Relaxed structures from a DFT study of Mn at the coincidence interface of Cu(111) with N-terminated wurtzite AlN(000-1)

They can include metastable forms and reference structures, such as a clean host or a free molecule. Learned potentials proposed many of the starting structures, and made any amorphous part.

A periodic cell (Al36Cu88MnN36, net moment 4.6 μB), relaxed in r2SCAN with the first 31 atoms held:
161
Lattice="8.849 2.1896 0 -6.3207 6.5687 0 0 0 24.7168" pbc="T T T"
N 1.268 1.197 20.802
N 4.221 1.946 20.802
N 7.165 2.668 20.793
N -0.849 3.388 20.788
N 2.096 4.128 20.802
N 5.052 4.867 20.788
N -2.939 5.585 20.788
N -0.002 6.317 20.793
N 2.95 7.044 20.793
Al 0.83 2.898 21.421
Al 3.788 3.657 21.421
Al -4.21 4.382 21.43
Al 6.73 4.368 21.43
Al -1.256 5.09 21.43
Al 1.677 5.837 21.444
Al -3.354 7.285 21.421
Al -0.411 8.023 21.444
Al 2.526 8.738 21.444
Cu -1.247 3.169 23.728
Cu 5.062 5.321 23.728
Cu -2.551 5.35 23.728
Cu -0.003 0.985 23.821
Cu 6.315 3.136 23.768
Cu 0.018 5.347 23.768
Cu 2.548 5.335 23.821
Cu -5.069 5.356 23.768
Cu -1.281 7.52 23.821
Cu 1.264 7.533 23.75
Cu 2.514 0.971 23.884
Cu 3.793 3.137 23.884
Cu 1.278 3.162 23.884
Cu -3.799 4.606 1.119
Cu -1.267 4.618 1.119
Cu 6.327 4.609 1.119
Cu -0.008 2.425 1.168
Cu 2.528 2.421 1.209
Cu 5.069 2.414 1.18
Cu 7.583 2.415 1.156
Cu 1.263 4.626 1.181
Cu 3.799 4.615 1.168
Cu -5.07 6.792 1.18
Cu -2.529 6.792 1.168
Cu 0.006 6.803 1.156
Cu 2.522 6.805 1.156
Cu -1.275 1.688 3.206
Cu 1.257 1.684 3.227
Cu 3.795 1.688 3.227
Cu 6.32 1.687 3.216
Cu -2.532 3.878 3.19
Cu -0.011 3.873 3.21
Cu 2.522 3.884 3.227
Cu 5.052 3.887 3.21
Cu -3.787 6.065 3.21
Cu -1.262 6.062 3.207
Cu 1.26 6.071 3.217
Cu 3.792 6.075 3.207
Cu 2.523 8.256 3.216
Cu -0.007 0.963 5.269
Cu 2.528 0.962 5.281
Cu -1.274 3.146 5.279
Cu 1.259 3.142 5.28
Cu 3.782 3.151 5.28
Cu 6.305 3.153 5.263
Cu -5.052 5.344 5.264
Cu -2.529 5.335 5.279
Cu -0.004 5.326 5.263
Cu 2.529 5.337 5.267
Cu 5.052 5.342 5.279
Cu -1.273 7.524 5.267
Cu 1.259 7.527 5.262
Cu 0.004 2.421 7.346
Cu 5.039 2.413 7.319
Cu 7.579 2.431 7.288
Cu -3.804 4.595 7.345
Cu -1.276 4.611 7.345
Cu 1.263 4.595 7.319
Cu 3.786 4.59 7.346
Cu 6.324 4.604 7.346
Cu -5.06 6.803 7.32
Cu -2.549 6.799 7.345
Cu -0.023 6.786 7.288
Cu 2.535 6.783 7.288
Cu 2.521 2.414 7.366
Cu 6.355 1.685 9.298
Cu 1.233 6.093 9.298
Cu 2.505 8.21 9.299
Cu -1.201 1.668 9.424
Cu 1.282 1.651 9.449
Cu 3.801 1.716 9.447
Cu 5.108 3.837 9.411
Cu -2.534 3.87 9.444
Cu -0.006 3.936 9.409
Cu 2.486 3.865 9.448
Cu -3.856 6.028 9.411
Cu 3.743 6.006 9.421
Cu -1.296 6.125 9.419
Cu 5.35 2.082 11.402
Cu 0.076 2.625 11.41
Cu 3.928 4.437 11.41
Cu -3.928 4.522 11.418
Cu 6.458 4.541 11.419
Cu -1.278 4.763 11.418
Cu 1.408 5.027 11.402
Cu -5.515 6.712 11.402
Cu -2.75 6.762 11.409
Cu 1.254 7.515 11.369
Mn 2.525 2.417 11.78
N 5.91 1.479 13.227
N 1.652 5.824 13.225
N 2.548 8.723 13.23
N 2.964 0.766 13.27
N 0.875 2.873 13.271
N 3.744 3.628 13.271
N 6.743 4.373 13.331
N -1.271 5.097 13.33
N 4.637 6.554 13.33
Al 7.189 2.67 13.821
Al -0.019 6.335 13.821
Al 2.939 7.019 13.821
Al 1.248 1.16 13.915
Al 4.26 1.944 13.914
Al -0.839 3.396 13.88
Al 2.075 4.162 13.914
Al 5.054 4.851 13.879
Al -2.954 5.589 13.879
N 1.268 1.198 15.793
N 4.218 1.943 15.792
N 7.175 2.661 15.751
N -0.833 3.393 15.782
N 2.097 4.126 15.792
N 5.048 4.848 15.782
N -2.954 5.596 15.782
N -0.003 6.327 15.75
N 2.939 7.036 15.75
Al 0.839 2.903 16.4
Al 3.788 3.645 16.4
Al 6.744 4.361 16.365
Al -1.26 5.104 16.364
Al 1.673 5.839 16.379
Al 4.627 6.56 16.364
Al -3.365 7.288 16.4
Al -0.407 8.022 16.379
Al 2.524 8.733 16.378
N 0.843 2.905 18.294
N 3.787 3.641 18.294
N 6.739 4.366 18.272
N -1.26 5.099 18.272
N 1.683 5.83 18.28
N 4.633 6.563 18.272
N -3.368 7.292 18.294
N -0.42 8.02 18.28
N 2.528 8.746 18.28
Al 1.263 1.2 18.898
Al 4.219 1.94 18.898
Al 7.164 2.667 18.89
Al -0.849 3.394 18.882
Al 2.101 4.13 18.898
Al 5.057 4.862 18.882
Al -2.945 5.582 18.882
Al -0.002 6.316 18.89
Al 2.95 7.045 18.89

A periodic cell (Al36Cu87MnN36, net moment 4.5 μB), relaxed in r2SCAN with the first 31 atoms held:
160
Lattice="8.849 2.1896 0 -6.3207 6.5687 0 0 0 24.7168" pbc="T T T"
N 1.268 1.197 20.802
N 4.221 1.946 20.802
N 7.165 2.668 20.793
N -0.849 3.388 20.788
N 2.096 4.128 20.802
N 5.052 4.867 20.788
N -2.939 5.585 20.788
N -0.002 6.317 20.793
N 2.95 7.044 20.793
Al 0.83 2.898 21.421
Al 3.788 3.657 21.421
Al -4.21 4.382 21.43
Al 6.73 4.368 21.43
Al -1.256 5.09 21.43
Al 1.677 5.837 21.444
Al -3.354 7.285 21.421
Al -0.411 8.023 21.444
Al 2.526 8.738 21.444
Cu -1.247 3.169 23.728
Cu 5.062 5.321 23.728
Cu -2.551 5.35 23.728
Cu -0.003 0.985 23.821
Cu 6.315 3.136 23.768
Cu 0.018 5.347 23.768
Cu 2.548 5.335 23.821
Cu -5.069 5.356 23.768
Cu -1.281 7.52 23.821
Cu 1.264 7.533 23.75
Cu 2.514 0.971 23.884
Cu 3.793 3.137 23.884
Cu 1.278 3.162 23.884
Cu -3.799 4.605 1.125
Cu -1.268 4.619 1.125
Cu 6.328 4.609 1.125
Cu -0.009 2.428 1.175
Cu 2.527 2.421 1.213
Cu 5.071 2.414 1.187
Cu 7.584 2.414 1.168
Cu 1.262 4.628 1.187
Cu 3.802 4.615 1.175
Cu -5.072 6.79 1.186
Cu -2.531 6.79 1.175
Cu 0.005 6.804 1.169
Cu 2.522 6.803 1.168
Cu -1.275 1.692 3.222
Cu 1.254 1.686 3.232
Cu 3.794 1.684 3.232
Cu 6.322 1.689 3.237
Cu -2.532 3.878 3.203
Cu -0.014 3.881 3.225
Cu 2.525 3.885 3.232
Cu 5.06 3.885 3.226
Cu -3.793 6.058 3.225
Cu -1.267 6.061 3.222
Cu 1.257 6.07 3.237
Cu 3.795 6.071 3.222
Cu 2.524 8.253 3.237
Cu -0.01 0.962 5.285
Cu 2.517 0.956 5.279
Cu 3.792 3.146 5.279
Cu -1.275 3.157 5.303
Cu 1.26 3.154 5.28
Cu 6.322 3.156 5.302
Cu -5.06 5.329 5.302
Cu -2.538 5.33 5.303
Cu -0.014 5.341 5.303
Cu 2.528 5.341 5.285
Cu 5.061 5.34 5.302
Cu -1.27 7.523 5.285
Cu 1.259 7.528 5.297
Cu 0.011 2.426 7.333
Cu 2.521 2.414 7.334
Cu 5.064 2.409 7.335
Cu 1.255 4.619 7.335
Cu 3.787 4.582 7.333
Cu -5.076 6.783 7.334
Cu -2.554 6.803 7.334
Cu 7.598 2.409 7.359
Cu -3.798 4.575 7.4
Cu -1.296 4.616 7.402
Cu 6.337 4.619 7.399
Cu -0.013 6.814 7.362
Cu 2.506 6.778 7.36
Cu -1.162 1.677 9.402
Cu 1.286 1.652 9.409
Cu 3.799 1.723 9.408
Cu -0.004 3.89 9.381
Cu 2.483 3.864 9.41
Cu 5.068 3.862 9.379
Cu 3.728 5.97 9.403
Cu -3.815 6.054 9.379
Cu -1.32 6.159 9.405
Cu 6.379 1.769 9.462
Cu 1.151 6.072 9.463
Cu 2.565 8.152 9.461
Mn -2.533 3.873 9.919
Cu 0.106 0.751 11.443
Cu 2.681 0.855 11.402
Cu 1.095 3.058 11.403
Cu 3.798 3.331 11.403
Cu 6.423 3.775 11.426
Cu -4.569 4.929 11.424
Cu -0.594 5.115 11.425
Cu 2.296 5.34 11.443
Cu -1.15 7.72 11.444
Cu 1.258 7.521 11.576
N 8.82 2.187 13.275
N 0.846 2.902 13.313
N 3.783 3.637 13.312
N 6.714 4.342 13.255
N -4.223 4.403 13.256
N -1.23 5.087 13.255
N 1.706 5.848 13.273
N -3.368 7.294 13.312
N -0.416 7.988 13.274
Al -0.862 3.369 13.803
Al 5.043 4.882 13.803
Al -2.92 5.58 13.802
Al 1.266 1.203 13.881
Al 4.213 1.939 13.881
Al 7.138 2.668 13.881
Al 2.102 4.123 13.881
Al 0.008 6.291 13.881
Al 2.964 7.064 13.881
N -0.85 3.384 15.745
N 5.049 4.866 15.745
N -2.938 5.585 15.745
N 1.262 1.2 15.785
N 4.218 1.936 15.785
N 7.155 2.659 15.781
N 2.102 4.13 15.785
N 0.008 6.311 15.781
N 2.947 7.054 15.781
Al 0.833 2.908 16.365
Al 3.796 3.647 16.365
Al -4.205 4.376 16.354
Al 6.73 4.373 16.355
Al -1.263 5.086 16.354
Al 1.691 5.831 16.385
Al -3.367 7.28 16.366
Al -0.423 8.011 16.385
Al 2.522 8.752 16.385
N 0.84 2.907 18.282
N 3.791 3.642 18.282
N 6.736 4.368 18.271
N -1.261 5.094 18.27
N 1.688 5.83 18.288
N 4.637 6.564 18.27
N -3.369 7.288 18.282
N -0.422 8.015 18.288
N 2.525 8.75 18.288
Al 1.265 1.204 18.884
Al 4.215 1.939 18.884
Al 7.159 2.668 18.882
Al -0.848 3.391 18.873
Al 2.104 4.126 18.884
Al 5.054 4.863 18.873
Al -2.943 5.584 18.873
Al 0 6.311 18.882
Al 2.953 7.048 18.882

A slab (Al36Cu88MnN36, net moment 8.7 μB), relaxed in r2SCAN with the first 31 atoms held:
161
Lattice="8.849 2.1896 0 -6.3207 6.5687 0 0 0 35.87" pbc="T T F"
N 1.267 1.196 14.029
N 4.219 1.945 14.029
N 7.164 2.667 14.021
N -0.851 3.387 14.015
N 2.095 4.127 14.029
N 5.051 4.865 14.015
N -2.94 5.584 14.015
N -0.003 6.316 14.021
N 2.949 7.043 14.021
Al 0.829 2.896 14.648
Al 3.787 3.656 14.648
Al -3.355 7.284 14.648
Al -4.211 4.38 14.658
Al 6.729 4.367 14.658
Al -1.257 5.089 14.658
Al 1.676 5.836 14.672
Al -0.412 8.021 14.672
Al 2.525 8.737 14.672
Cu -0.004 0.984 17.049
Cu 6.314 3.134 16.995
Cu -1.249 3.168 16.955
Cu -2.552 5.348 16.955
Cu 0.017 5.346 16.995
Cu 2.546 5.334 17.049
Cu 5.061 5.319 16.955
Cu -5.071 5.355 16.995
Cu -1.282 7.519 17.049
Cu 1.263 7.531 16.978
Cu 2.513 0.97 17.111
Cu 3.792 3.136 17.111
Cu 1.276 3.161 17.111
Mn -4.643 6.1 5.221
N -4.232 4.439 6.456
N -6.236 6.523 6.463
N -3.431 7.216 6.464
N -0.418 8 6.499
N 0.846 2.892 6.558
N 3.791 3.627 6.683
N 6.746 4.358 6.683
N -1.266 5.085 6.762
N 1.693 5.817 6.76
Al 4.219 1.843 6.942
Al 7.2 2.58 6.941
Al 5.035 4.936 7.016
Al 1.251 1.256 7.123
Al -0.767 3.363 7.094
Al 2.054 4.061 7.095
Al -0.015 6.374 7.08
Al -2.966 5.584 7.172
Al 2.963 7.051 7.171
N 1.265 1.2 9.042
N 4.194 1.93 8.953
N 7.182 2.668 8.951
N -0.85 3.397 9.033
N 2.11 4.13 9.034
N 5.051 4.869 8.968
N 0.001 6.309 9.027
N -2.955 5.585 9.06
N 2.954 7.046 9.059
Al 5.894 1.467 9.527
Al 2.95 0.733 9.607
Al 8.841 2.19 9.605
Al 0.843 2.906 9.594
Al 3.799 3.629 9.564
Al 6.737 4.354 9.56
Al -1.259 5.097 9.611
Al 1.681 5.825 9.613
Al 4.636 6.551 9.625
N 0.841 2.908 11.52
N 3.795 3.639 11.5
N 6.733 4.364 11.493
N -1.262 5.097 11.523
N 1.685 5.829 11.526
N 4.636 6.556 11.527
N -3.368 7.292 11.525
N -0.424 8.023 11.482
N 2.522 8.75 11.522
Al 1.263 1.205 12.105
Al 4.222 1.94 12.098
Al 7.154 2.665 12.094
Al -0.849 3.388 12.09
Al 2.107 4.125 12.1
Al 5.056 4.851 12.097
Al -2.944 5.586 12.1
Al -0.002 6.323 12.094
Al 2.946 7.047 12.105
Cu -0.009 2.426 19.12
Cu 5.068 2.409 19.133
Cu 7.581 2.412 19.109
Cu -3.803 4.605 19.063
Cu -1.267 4.618 19.063
Cu 1.264 4.627 19.133
Cu 3.799 4.612 19.121
Cu 6.326 4.605 19.063
Cu -5.075 6.793 19.132
Cu -2.533 6.79 19.121
Cu 0.005 6.802 19.11
Cu 2.52 6.804 19.11
Cu 2.526 2.42 19.165
Cu -2.535 3.874 21.125
Cu -1.278 1.681 21.159
Cu 1.25 1.683 21.188
Cu 3.792 1.68 21.189
Cu 6.319 1.68 21.183
Cu -0.012 3.879 21.164
Cu 2.523 3.882 21.189
Cu 5.056 3.876 21.165
Cu -3.8 6.058 21.164
Cu -1.264 6.059 21.16
Cu 1.259 6.071 21.183
Cu 3.787 6.072 21.16
Cu 2.516 8.252 21.183
Cu -0.017 0.952 23.242
Cu 2.514 0.951 23.24
Cu -1.278 3.143 23.21
Cu 3.789 3.141 23.239
Cu 6.312 3.138 23.24
Cu 1.255 3.15 23.239
Cu -5.071 5.336 23.242
Cu -2.535 5.33 23.211
Cu -0.005 5.337 23.242
Cu 2.522 5.343 23.242
Cu 5.049 5.338 23.211
Cu -1.268 7.516 23.243
Cu 1.255 7.523 23.258
Cu -0.013 2.411 25.276
Cu 2.516 2.409 25.297
Cu 5.053 2.401 25.312
Cu 7.575 2.397 25.326
Cu -3.801 4.602 25.274
Cu -1.275 4.594 25.272
Cu 1.254 4.612 25.313
Cu 3.784 4.6 25.277
Cu 6.304 4.6 25.271
Cu -5.079 6.784 25.314
Cu -2.542 6.784 25.28
Cu -0.004 6.796 25.33
Cu 2.505 6.793 25.329
Cu -1.299 1.677 27.308
Cu 1.234 1.681 27.338
Cu 3.786 1.656 27.339
Cu -2.539 3.863 27.328
Cu -0.015 3.853 27.345
Cu 2.532 3.881 27.338
Cu 5.037 3.875 27.345
Cu -1.267 6.032 27.316
Cu 3.793 6.074 27.311
Cu -3.792 6.055 27.354
Cu 6.302 1.708 27.454
Cu 1.227 6.034 27.459
Cu 2.547 8.235 27.457
Cu 2.438 0.94 29.336
Cu -0.145 1.123 29.327
Cu 3.834 3.08 29.335
Cu 1.278 3.217 29.335
Cu -3.825 4.574 29.308
Cu -1.265 4.608 29.308
Cu 6.329 4.566 29.308
Cu 2.729 5.36 29.328
Cu -1.357 7.316 29.328
Cu 1.25 7.521 29.381

A slab (Al36Cu87MnN36, net moment 8.7 μB), relaxed in r2SCAN with the first 31 atoms held:
160
Lattice="8.849 2.1896 0 -6.3207 6.5687 0 0 0 35.87" pbc="T T F"
N 1.267 1.196 14.029
N 4.219 1.945 14.029
N 7.164 2.667 14.021
N -0.851 3.387 14.015
N 2.095 4.127 14.029
N 5.051 4.865 14.015
N -2.94 5.584 14.015
N -0.003 6.316 14.021
N 2.949 7.043 14.021
Al 0.829 2.896 14.648
Al 3.787 3.656 14.648
Al -3.355 7.284 14.648
Al -4.211 4.38 14.658
Al 6.729 4.367 14.658
Al -1.257 5.089 14.658
Al 1.676 5.836 14.672
Al -0.412 8.021 14.672
Al 2.525 8.737 14.672
Cu -0.004 0.984 17.049
Cu 6.314 3.134 16.995
Cu -1.249 3.168 16.955
Cu -2.552 5.348 16.955
Cu 0.017 5.346 16.995
Cu 2.546 5.334 17.049
Cu 5.061 5.319 16.955
Cu -5.071 5.355 16.995
Cu -1.282 7.519 17.049
Cu 1.263 7.531 16.978
Cu 2.513 0.97 17.111
Cu 3.792 3.136 17.111
Cu 1.276 3.161 17.111
Mn 1.289 7.524 5.22
N 0.821 2.915 6.499
N 1.65 5.915 6.463
N -0.356 7.998 6.455
N 2.451 8.692 6.463
N 4.616 6.564 6.558
N 3.779 3.645 6.683
N -3.386 7.29 6.682
N 6.725 4.368 6.762
N -1.278 5.106 6.763
Al 1.168 1.217 6.941
Al 2.02 4.167 6.942
Al 4.29 1.913 7.017
Al -0.787 3.378 7.082
Al 5.024 4.933 7.094
Al -3.019 5.537 7.093
Al 2.996 7.031 7.122
Al 7.158 2.651 7.171
Al 0.004 6.33 7.172
N 1.256 1.187 8.953
N 4.225 1.933 8.969
N -0.85 3.397 9.028
N 2.108 4.145 8.953
N 5.056 4.849 9.033
N -2.945 5.591 9.033
N 2.941 7.047 9.04
N 7.16 2.66 9.058
N 0 6.321 9.059
Al 0.859 2.903 9.528
Al 2.939 0.73 9.563
Al 3.776 3.637 9.564
Al 6.738 4.372 9.61
Al -1.268 5.095 9.611
Al 1.695 5.821 9.605
Al -6.31 6.559 9.605
Al 4.632 6.56 9.589
Al -0.432 8.02 9.628
N 0.847 2.905 11.486
N 3.785 3.636 11.5
N 6.738 4.368 11.523
N -1.263 5.096 11.523
N 1.686 5.825 11.522
N 4.635 6.562 11.512
N -3.371 7.295 11.5
N -0.428 8.019 11.53
N 2.529 8.751 11.521
Al 1.266 1.209 12.098
Al 4.207 1.94 12.107
Al 7.163 2.667 12.105
Al -0.838 3.39 12.088
Al 2.102 4.12 12.098
Al 5.05 4.857 12.09
Al -2.949 5.589 12.09
Al 0 6.312 12.105
Al 2.951 7.046 12.1
Cu -0.01 2.426 19.12
Cu 5.068 2.408 19.133
Cu 7.58 2.411 19.11
Cu -3.805 4.604 19.06
Cu -1.266 4.618 19.06
Cu 1.264 4.627 19.134
Cu 3.799 4.611 19.121
Cu 6.325 4.603 19.06
Cu -5.076 6.792 19.133
Cu -2.533 6.788 19.121
Cu 0.005 6.801 19.111
Cu 2.518 6.804 19.111
Cu 2.526 2.419 19.166
Cu -2.535 3.875 21.114
Cu -1.278 1.68 21.159
Cu 1.249 1.683 21.188
Cu 3.793 1.678 21.188
Cu 6.319 1.679 21.186
Cu -0.012 3.881 21.166
Cu 2.523 3.884 21.189
Cu 5.058 3.876 21.165
Cu -3.801 6.057 21.164
Cu -1.263 6.06 21.16
Cu 1.259 6.071 21.187
Cu 3.785 6.073 21.159
Cu 2.515 8.253 21.186
Cu -0.02 0.95 23.248
Cu 2.515 0.951 23.236
Cu -1.282 3.143 23.201
Cu 3.788 3.143 23.235
Cu 6.312 3.137 23.244
Cu 1.253 3.15 23.237
Cu -5.073 5.336 23.245
Cu -2.532 5.327 23.201
Cu -0.004 5.339 23.246
Cu 2.521 5.346 23.248
Cu 5.05 5.341 23.2
Cu -1.265 7.516 23.248
Cu 1.254 7.524 23.266
Cu -0.036 2.412 25.27
Cu 2.516 2.408 25.291
Cu 5.051 2.398 25.31
Cu 7.565 2.388 25.344
Cu -3.792 4.614 25.265
Cu -1.267 4.578 25.266
Cu 1.258 4.609 25.312
Cu 3.795 4.616 25.269
Cu 6.289 4.599 25.265
Cu -5.081 6.787 25.311
Cu -2.532 6.764 25.27
Cu 0.008 6.791 25.347
Cu 2.503 6.804 25.346
Cu -1.389 1.639 27.307
Cu 3.778 1.598 27.302
Cu 1.189 1.715 27.302
Cu -2.539 3.864 27.312
Cu 2.584 3.901 27.301
Cu -1.188 5.973 27.309
Cu 3.807 6.172 27.307
Cu 0.042 3.845 27.359
Cu 5.002 3.83 27.357
Cu -3.813 6.108 27.358
Cu 6.266 1.635 27.516
Cu 1.309 6.038 27.517
Cu 2.502 8.301 27.513
Cu -0.283 1.995 29.323
Cu 6.056 4.624 29.35
Cu -3.644 4.796 29.349
Cu 3.564 5.036 29.322
Cu -2.047 6.752 29.325
Cu 2.05 1.006 29.372
Cu 3.969 2.698 29.372
Cu 1.542 3.512 29.372
Cu -1.177 4.356 29.35

A slab (Al36Cu87MnN36, net moment 10 μB), relaxed in r2SCAN with the first 31 atoms held:
160
Lattice="8.849 2.1896 0 -6.3207 6.5687 0 0 0 35.87" pbc="T T F"
N 1.267 1.196 14.029
N 4.219 1.945 14.029
N 7.164 2.667 14.021
N -0.851 3.387 14.015
N 2.095 4.127 14.029
N 5.051 4.865 14.015
N -2.94 5.584 14.015
N -0.003 6.316 14.021
N 2.949 7.043 14.021
Al 0.829 2.896 14.648
Al 3.787 3.656 14.648
Al -3.355 7.284 14.648
Al -4.211 4.38 14.658
Al 6.729 4.367 14.658
Al -1.257 5.089 14.658
Al 1.676 5.836 14.672
Al -0.412 8.021 14.672
Al 2.525 8.737 14.672
Cu -0.004 0.984 17.049
Cu 6.314 3.134 16.995
Cu -1.249 3.168 16.955
Cu -2.552 5.348 16.955
Cu 0.017 5.346 16.995
Cu 2.546 5.334 17.049
Cu 5.061 5.319 16.955
Cu -5.071 5.355 16.995
Cu -1.282 7.519 17.049
Cu 1.263 7.531 16.978
Cu 2.513 0.97 17.111
Cu 3.792 3.136 17.111
Cu 1.276 3.161 17.111
N 0.842 2.909 6.502
N 4.634 6.559 6.502
N -0.423 8.018 6.501
N 3.791 3.639 6.729
N 6.741 4.369 6.729
N -1.265 5.098 6.729
N 1.684 5.828 6.728
N -3.372 7.289 6.729
N 2.527 8.749 6.728
Al 1.244 1.284 7.069
Al 4.29 1.914 7.068
Al 7.104 2.61 7.066
Al -0.767 3.373 7.067
Al 2.048 4.07 7.069
Al 5.036 4.933 7.067
Al -3.008 5.53 7.067
Al -0.02 6.393 7.066
Al 3.025 7.023 7.066
N 1.265 1.201 9.017
N 4.208 1.938 9.017
N 7.166 2.669 9.015
N -0.848 3.396 9.016
N 2.109 4.129 9.017
N 5.055 4.851 9.016
N -2.946 5.59 9.016
N 0.001 6.311 9.015
N 2.943 7.047 9.015
Al 0.842 2.908 9.585
Al 3.79 3.639 9.596
Al 6.74 4.368 9.592
Al -1.264 5.098 9.592
Al 1.685 5.829 9.595
Al 4.634 6.56 9.58
Al -3.372 7.289 9.596
Al -0.423 8.018 9.583
Al 2.527 8.748 9.594
N 0.842 2.907 11.512
N 3.789 3.64 11.519
N 6.737 4.367 11.512
N -1.262 5.097 11.512
N 1.685 5.829 11.515
N 4.634 6.562 11.505
N -3.37 7.29 11.519
N -0.423 8.017 11.508
N 2.526 8.749 11.515
Al 1.263 1.203 12.104
Al 4.216 1.938 12.104
Al 7.161 2.665 12.099
Al -0.847 3.392 12.094
Al 2.102 4.127 12.104
Al 5.054 4.86 12.094
Al -2.947 5.584 12.094
Al 0 6.315 12.099
Al 2.949 7.046 12.099
Cu -0.009 2.426 19.12
Cu 5.067 2.409 19.134
Cu 7.58 2.412 19.107
Cu -3.803 4.605 19.063
Cu -1.267 4.618 19.063
Cu 1.264 4.626 19.134
Cu 3.798 4.612 19.121
Cu 6.325 4.604 19.063
Cu -5.075 6.794 19.133
Cu -2.533 6.79 19.121
Cu 0.005 6.8 19.108
Cu 2.521 6.805 19.108
Cu 2.526 2.42 19.166
Cu -2.535 3.874 21.124
Cu -1.278 1.681 21.159
Cu 1.251 1.683 21.191
Cu 3.792 1.68 21.192
Cu 6.318 1.677 21.18
Cu -0.01 3.879 21.164
Cu 2.524 3.883 21.193
Cu 5.055 3.876 21.165
Cu -3.8 6.059 21.164
Cu -1.263 6.059 21.159
Cu 1.263 6.071 21.18
Cu 3.788 6.073 21.16
Cu 2.514 8.255 21.179
Cu -0.019 0.956 23.246
Cu 2.514 0.951 23.245
Cu -1.277 3.143 23.209
Cu 3.789 3.141 23.244
Cu 6.311 3.13 23.232
Cu 1.255 3.151 23.245
Cu -5.076 5.341 23.234
Cu -2.535 5.33 23.21
Cu 0.003 5.338 23.233
Cu 2.527 5.343 23.246
Cu 5.049 5.336 23.209
Cu -1.269 7.512 23.246
Cu 1.255 7.523 23.256
Cu -0.018 2.419 25.291
Cu 2.517 2.41 25.304
Cu 5.052 2.392 25.313
Cu 7.573 2.395 25.328
Cu -3.812 4.607 25.261
Cu -1.262 4.602 25.261
Cu 1.264 4.614 25.315
Cu 3.793 4.601 25.291
Cu 6.307 4.586 25.26
Cu -5.085 6.79 25.314
Cu -2.544 6.777 25.292
Cu 0.001 6.795 25.33
Cu 2.505 6.796 25.33
Cu 3.78 1.649 27.348
Cu -1.284 1.657 27.327
Cu 1.232 1.69 27.347
Cu 2.542 3.878 27.347
Cu -1.255 6.056 27.33
Cu 3.77 6.072 27.328
Cu 5.042 3.841 27.359
Mn -2.538 3.865 27.363
Cu 0.013 3.874 27.361
Cu -3.822 6.07 27.362
Cu 6.309 1.704 27.459
Cu 1.229 6.04 27.462
Cu 2.543 8.232 27.462
Cu -0.128 1.108 29.343
Cu 2.711 5.351 29.343
Cu -1.351 7.337 29.343
Cu 2.442 0.939 29.352
Cu 3.829 3.076 29.352
Cu 1.285 3.208 29.352
Cu 6.321 4.544 29.356
Cu -3.847 4.603 29.356
Cu -1.241 4.625 29.357
Cu 1.252 7.519 29.392
